Relaxed point defects in CaRu2B2 (I4/mmm)

Each is one defect in a periodic cell, named by the atoms that it adds and removes. Nearby atoms may have rearranged, and its site needn't be the most stable one. Unless it was free, the lattice is the bulk crystal's, which may come from another functional.

One interstitial H atom (B16Ca8HRu16), relaxed in r2SCAN with the lattice free:
41
Lattice="-7.9322 0 0 0 -7.9322 0 0 0 9.8313" pbc="T T T"
Ca -3.927 -3.932 0
Ca -0.034 -3.932 0
Ca -3.927 -0.039 0
Ca -0.034 -0.039 0
H -1.981 -1.986 0.216
B -1.981 -1.986 1.516
B -5.947 -5.952 1.841
B -1.981 -5.952 1.863
B -5.947 -1.986 1.863
Ru -7.927 -5.952 2.466
Ru -3.966 -5.952 2.466
Ru -5.947 -3.971 2.466
Ru -1.981 -3.96 2.462
Ru -3.955 -1.986 2.462
Ru -0.006 -1.986 2.462
Ru -5.947 0 2.466
Ru -1.981 -0.011 2.462
B -3.955 -3.96 3.088
B -0.006 -3.96 3.088
B -3.955 -0.011 3.088
B -0.006 -0.011 3.088
Ca -5.947 -5.952 4.915
Ca -1.981 -5.952 4.902
Ca -5.947 -1.986 4.902
Ca -1.981 -1.986 4.895
B -7.923 -7.928 6.739
B -3.97 -7.928 6.739
B -7.923 -3.975 6.739
B -3.97 -3.975 6.739
Ru -1.981 -3.971 7.344
Ru -7.928 -1.986 7.344
Ru -3.966 -1.986 7.344
Ru -1.981 -0.001 7.344
Ru -7.927 -5.952 7.381
Ru -3.966 -5.952 7.381
Ru -5.947 -3.971 7.381
Ru -5.947 0 7.381
B -5.947 -5.952 8.02
B -1.981 -5.952 7.987
B -5.947 -1.986 7.987
B -1.981 -1.986 8.007

One interstitial O atom (B26Ca13ORu26), relaxed in r2SCAN with the lattice free:
66
Lattice="0 0 9.8137 -9.9321 -1.9864 -4.9068 1.9864 -9.9321 4.9068" pbc="T T T"
Ru -7.941 -1.989 -2.502
B -5.97 -1.989 -1.892
B -9.917 -1.988 -1.489
Ca -7.927 -7.954 -0.023
Ca -3.972 -3.97 -0.023
Ca -7.997 -3.921 -0.023
O -9.917 -1.988 -0.023
B -9.917 -1.988 1.443
B -5.948 -9.943 1.802
B -5.946 -5.962 1.82
B -1.969 -5.959 1.82
B -5.97 -1.989 1.846
B -1.967 -1.978 1.803
Ru -7.929 -9.944 2.405
Ru -3.956 -9.932 2.426
Ru -5.939 -7.953 2.423
Ru -1.965 -7.942 2.438
Ru -7.929 -5.962 2.435
Ru -3.958 -5.96 2.43
Ru 0.014 -5.959 2.435
Ru -5.95 -3.979 2.438
Ru -1.976 -3.968 2.423
Ru -3.959 -1.989 2.426
Ru 0.014 -1.977 2.405
Ru -7.941 -1.989 2.456
B -7.929 -7.972 3.015
B -3.956 -7.949 3.041
B -3.959 -3.972 3.041
B 0.013 -3.948 3.015
B 0.025 -7.951 3.058
B -7.94 -3.97 3.058
Ca -5.997 -10 4.884
Ca -1.964 -9.93 4.884
Ca -5.948 -5.975 4.884
Ca -1.967 -5.946 4.884
Ca -9.917 -1.988 4.884
Ca -5.951 -1.991 4.884
Ca -1.918 -1.921 4.884
B 0.025 -7.951 6.709
B -3.956 -7.949 6.727
B -7.94 -3.97 6.709
B -3.959 -3.972 6.727
B -7.929 -7.972 6.753
B 0.013 -3.948 6.753
Ru -3.956 -9.932 7.342
Ru 0.026 -9.932 7.311
Ru -5.939 -7.953 7.345
Ru -1.965 -7.942 7.33
Ru -7.929 -5.962 7.333
Ru -3.958 -5.96 7.337
Ru 0.014 -5.959 7.333
Ru -5.95 -3.979 7.33
Ru -1.976 -3.968 7.345
Ru -3.959 -1.989 7.342
Ru -7.929 -9.944 7.363
Ru 0.014 -1.977 7.363
B -1.946 -9.931 7.921
B -5.946 -5.962 7.948
B -1.969 -5.959 7.948
B -5.948 -9.943 7.965
B -1.967 -1.978 7.965
Ca -3.943 -7.951 9.791
Ca 0.082 -8 9.791
Ca 0.012 -3.967 9.791
B -1.946 -9.931 11.66
Ru 0.026 -9.932 12.27

One interstitial N atom (B26Ca13NRu26), relaxed in r2SCAN with the lattice free:
66
Lattice="0 0 9.8596 -9.9201 -1.984 -4.9298 1.984 -9.9201 4.9298" pbc="T T T"
B -7.964 -3.986 -3.044
Ru -7.933 -1.996 -2.463
B -5.92 -1.996 -1.893
Ca -7.941 -7.978 -0.003
Ca -7.943 -3.988 -0.003
Ca -3.867 -3.865 -0.003
N -1.982 -1.999 -0.003
Ca -0.098 -0.133 -0.003
B -1.982 -1.999 1.423
B -5.947 -9.937 1.846
B -5.953 -5.964 1.846
B -1.985 -5.937 1.886
B -5.92 -1.996 1.886
Ru -7.926 -9.942 2.472
Ru -3.959 -9.926 2.451
Ru -5.95 -7.951 2.461
Ru -1.985 -7.949 2.456
Ru -7.942 -5.976 2.451
Ru -3.975 -5.959 2.472
Ru 0.005 -5.969 2.467
Ru -5.952 -3.986 2.467
Ru -1.984 -3.975 2.515
Ru -7.933 -1.996 2.456
Ru -3.958 -1.997 2.515
Ru -0.006 -2.001 2.515
B -7.964 -3.986 3.037
B -7.937 -7.954 3.077
B -3.964 -7.948 3.077
B -3.965 -3.974 3.11
B -0.007 -3.981 3.11
B 0 -0.023 3.11
Ca -1.864 -10.034 4.926
Ca -5.924 -9.942 4.926
Ca -5.977 -5.96 4.926
Ca -1.987 -5.958 4.926
Ca -5.941 -1.994 4.926
Ca -1.982 -1.999 4.926
B -3.965 -3.975 6.742
B -0.007 -3.981 6.742
B 0 -0.023 6.742
B -7.937 -7.954 6.776
B 0.005 -7.981 6.816
B -3.964 -7.948 6.776
Ru -1.984 -3.975 7.338
Ru -3.958 -1.997 7.338
Ru -0.006 -2.001 7.338
Ru -7.926 -9.943 7.381
Ru -3.959 -9.926 7.402
Ru 0.004 -9.943 7.444
Ru -5.95 -7.951 7.391
Ru -1.985 -7.949 7.397
Ru -7.942 -5.976 7.402
Ru -3.975 -5.959 7.381
Ru 0.005 -5.969 7.386
Ru -5.952 -3.986 7.386
B -5.947 -9.937 8.007
B -1.974 -9.936 8.04
B -5.953 -5.964 8.007
B -1.985 -5.937 7.967
B -1.982 -1.999 8.43
Ca 0.007 -7.96 9.856
Ca -3.96 -7.924 9.856
Ca -0.116 -3.883 9.856
B -1.974 -9.936 11.672
Ru 0.004 -9.943 12.268
B 0.005 -7.981 12.897

One interstitial He atom (B26Ca13HeRu26), relaxed in r2SCAN with the lattice free:
66
Lattice="0 0 9.8373 -9.9428 -1.996 -4.9186 1.9887 -9.9807 4.9187" pbc="T T T"
Ru -7.951 -2.017 -2.507
B -5.967 -2.027 -1.885
Ca -7.931 -7.995 -0.031
Ca -7.948 -3.997 -0.031
Ca -3.986 -4.023 -0.031
B -5.966 -9.997 1.824
B -5.962 -6.009 1.815
B -1.979 -6.013 1.813
B -5.967 -2.027 1.823
B -1.978 -2.034 1.788
Ru -7.952 -9.996 2.437
Ru -5.962 -8.003 2.425
Ru -1.978 -8.004 2.441
Ru -7.951 -6.008 2.427
Ru -3.97 -6.012 2.423
Ru 0.005 -6.004 2.44
Ru -5.96 -4.017 2.43
Ru -1.983 -4.02 2.42
Ru -7.951 -2.017 2.445
Ru -3.968 -2.026 2.415
Ru 0.003 -2.019 2.435
Ru -3.981 -10.003 2.456
B -7.95 -7.998 3.042
B -3.974 -7.998 3.037
B -7.952 -4.017 3.037
B -3.97 -4.022 3.038
B 0.004 -4.012 3.047
B -0.004 -0.02 3.001
B 0.012 -7.991 3.07
Ca -5.956 -10.013 4.888
Ca -1.963 -10.016 4.888
Ca -1.999 -6.059 4.888
Ca -5.961 -6.01 4.888
Ca -1.942 -2.21 4.888
Ca -5.957 -2.011 4.888
B -7.95 -7.998 6.734
B -3.974 -7.998 6.739
B 0.012 -7.991 6.706
B -7.952 -4.017 6.738
B -3.97 -4.022 6.737
B 0.004 -4.012 6.729
B -0.004 -0.02 6.774
Ru 0.013 -10.003 7.236
Ru -7.952 -9.996 7.339
Ru -3.981 -10.003 7.32
Ru -1.978 -8.004 7.335
Ru -7.951 -6.008 7.348
Ru 0.005 -6.004 7.336
Ru -5.96 -4.017 7.346
Ru 0.003 -2.019 7.34
Ru -5.962 -8.003 7.351
Ru -3.97 -6.012 7.353
Ru -1.983 -4.02 7.356
Ru -3.968 -2.026 7.36
B -1.986 -10.005 7.845
B -5.966 -9.997 7.952
B -5.962 -6.009 7.961
B -1.979 -6.013 7.963
B -1.978 -2.034 7.988
He -0.456 -10.001 9.806
Ca -3.959 -8.021 9.806
Ca 0.053 -7.813 9.806
Ca 0.017 -3.966 9.806
Ca -0.031 -0.007 9.806
B -1.986 -10.005 11.768
Ru 0.013 -10.003 12.377

One interstitial C atom (B26CCa13Ru26), relaxed in r2SCAN with the lattice free:
66
Lattice="-0.1217 -0.1239 -9.8059 9.8643 1.926 -4.7554 2.0423 -9.8605 4.8025" pbc="T T T"
Ca 9.679 1.772 -14.469
C 8.042 0.14 -12.91
Ru 9.799 -0.079 -11.974
B 9.756 -2.09 -11.502
Ca 7.829 -4.033 -9.747
Ca 3.847 -0.088 -9.738
Ca 7.816 -0.081 -9.643
B 5.887 -2.017 -7.965
B 5.874 -6.028 -7.947
B 1.89 -2.007 -7.904
B 9.879 -5.997 -7.836
B 9.828 -1.994 -7.823
Ru 3.876 -6.031 -7.355
Ru 1.886 -4.017 -7.36
Ru 5.861 -4.035 -7.366
Ru 5.881 -8.008 -7.314
Ru 7.87 -6.014 -7.33
Ru 3.884 -2.044 -7.338
Ru 7.84 -2.03 -7.273
Ru 5.877 -0.065 -7.272
Ru 1.908 -0.037 -7.258
Ru 9.873 -7.965 -7.168
Ru 9.848 -4.004 -7.236
Ru 9.791 -0.057 -7.088
B 3.879 -4.034 -6.763
B 3.86 -8.014 -6.737
B 7.859 -8.005 -6.709
B 7.834 -4.012 -6.724
B 3.91 -0.065 -6.687
B 7.737 -0.166 -6.088
Ca 1.935 -5.973 -4.907
Ca 5.912 -6 -4.895
Ca 5.747 -2.155 -4.914
Ca 9.881 -5.99 -4.776
Ca 9.928 -2.069 -4.797
Ca 1.897 -1.989 -4.83
B 7.575 -0.322 -4.323
B 3.956 -7.912 -3.072
B 7.95 -7.944 -3.045
B 3.968 -3.92 -3.021
B 7.953 -3.93 -3.044
B 3.953 0.04 -3.027
B 11.841 -7.952 -2.911
Ru 7.943 -1.887 -2.587
Ru 6.009 0.042 -2.59
Ru 5.94 -7.924 -2.457
Ru 3.963 -5.916 -2.454
Ru 1.97 -3.937 -2.453
Ru 1.981 -7.912 -2.434
Ru 7.917 -5.934 -2.442
Ru 5.966 -3.927 -2.426
Ru 3.959 -1.934 -2.4
Ru 1.949 0.007 -2.392
Ru 9.877 -7.972 -2.284
Ru 9.881 -3.943 -2.297
B 5.977 -1.919 -1.911
B 1.967 -5.921 -1.848
B 5.944 -5.941 -1.837
B 1.925 -1.972 -1.789
B 2 -9.874 -1.733
B 9.86 -5.983 -1.72
Ca 3.961 -7.882 -0.002
Ca 7.875 -7.833 -0.004
Ca 3.986 -3.921 0.01
B 2.004 -5.891 1.851
Ru 1.991 -7.878 2.454
